Relaxed crystal structures

LaAu11Ga (C2/m), relaxed in r2SCAN:
{"group": "C2/m", "cell": {"a": 5.497, "b": 13.318, "c": 7.097, "beta": 107.16}, "sites": [["La", "2a", 0, 0, 0], ["Au", "2c", 0, 0, 0.5], ["Au", "4e", 0.25, 0.25, 0], ["Au", "8j", 0.072, 0.3947, 0.2197], ["Au", "8j", 0.1372, 0.177, 0.3483], ["Ga", "2d", 0, 0.5, 0.5]]}

SrAu2Ga (Pnma), relaxed in r2SCAN:
{"group": "Pnma", "cell": {"a": 7.944, "b": 7.151, "c": 6.236}, "sites": [["Sr", "4c", 0.0219, 0.25, 0.1494], ["Au", "8d", 0.1808, 0.0538, 0.5796], ["Ga", "4c", 0.3662, 0.25, 0.8574]]}

CaAu2Ga (Pnma), relaxed in r2SCAN:
{"group": "Pnma", "cell": {"a": 7.601, "b": 7.211, "c": 5.93}, "sites": [["Ca", "4c", 0.0235, 0.25, 0.1487], ["Au", "8d", 0.1861, 0.0526, 0.5788], ["Ga", "4c", 0.3737, 0.25, 0.8591]]}

YAu3Ga2 (Imma), relaxed in r2SCAN:
{"group": "Imma", "cell": {"a": 8.43, "b": 9.737, "c": 5.623}, "sites": [["Y", "4e", 0, 0.25, 0.295], ["Au", "4d", 0.25, 0.25, 0.75], ["Au", "8f", 0.2936, 0, 0], ["Ga", "8h", 0, 0.0837, 0.8142]]}

LiAu3Ga (P21/m), relaxed in r2SCAN:
{"group": "P2_1/m", "cell": {"a": 4.747, "b": 4.622, "c": 7.677, "beta": 107.8}, "sites": [["Li", "2e", 0.0993, 0.25, 0.2966], ["Au", "2e", 0.5105, 0.25, 0.1155], ["Au", "2e", 0.7043, 0.25, 0.4976], ["Au", "2e", 0.8917, 0.25, 0.8833], ["Ga", "2e", 0.2943, 0.25, 0.7051]]}

LiAu3Ga (P213), relaxed in r2SCAN:
{"group": "P2_13", "cell": {"a": 6.918}, "sites": [["Li", "4a", 0.0695, 0.0695, 0.0695], ["Ga", "4a", 0.7237, 0.7237, 0.7237], ["Au", "12b", 0.0867, 0.2204, 0.4283]]}

Au4Ga (P21/m), relaxed in r2SCAN:
{"group": "P2_1/m", "cell": {"a": 5.124, "b": 4.885, "c": 7.573, "beta": 113.58}, "sites": [["Au", "2e", -0.0115, 0.25, 0.2294], ["Au", "2e", 0.3117, 0.25, -0.0083], ["Au", "2e", 0.6006, 0.25, 0.4085], ["Au", "2e", 0.703, 0.25, 0.8061], ["Ga", "2e", 0.1501, 0.25, 0.6178]]}

LiAu3Ga (P21/m), no spin, relaxed in r2SCAN:
{"group": "P2_1/m", "cell": {"a": 5.002, "b": 4.672, "c": 7.92, "beta": 113.84}, "sites": [["Li", "2e", -0.0456, 0.25, 0.1673], ["Au", "2e", 0.3275, 0.25, 0.007], ["Au", "2e", 0.642, 0.25, 0.3873], ["Au", "2e", 0.7239, 0.25, 0.7747], ["Ga", "2e", 0.1513, 0.25, 0.6503]]}

LiAu3Ga (P21/m), relaxed in r2SCAN:
{"group": "P2_1/m", "cell": {"a": 5.002, "b": 4.672, "c": 7.92, "beta": 113.85}, "sites": [["Li", "2e", -0.0455, 0.25, 0.1674], ["Au", "2e", 0.3275, 0.25, 0.007], ["Au", "2e", 0.642, 0.25, 0.3874], ["Au", "2e", 0.7239, 0.25, 0.7746], ["Ga", "2e", 0.1514, 0.25, 0.6503]]}
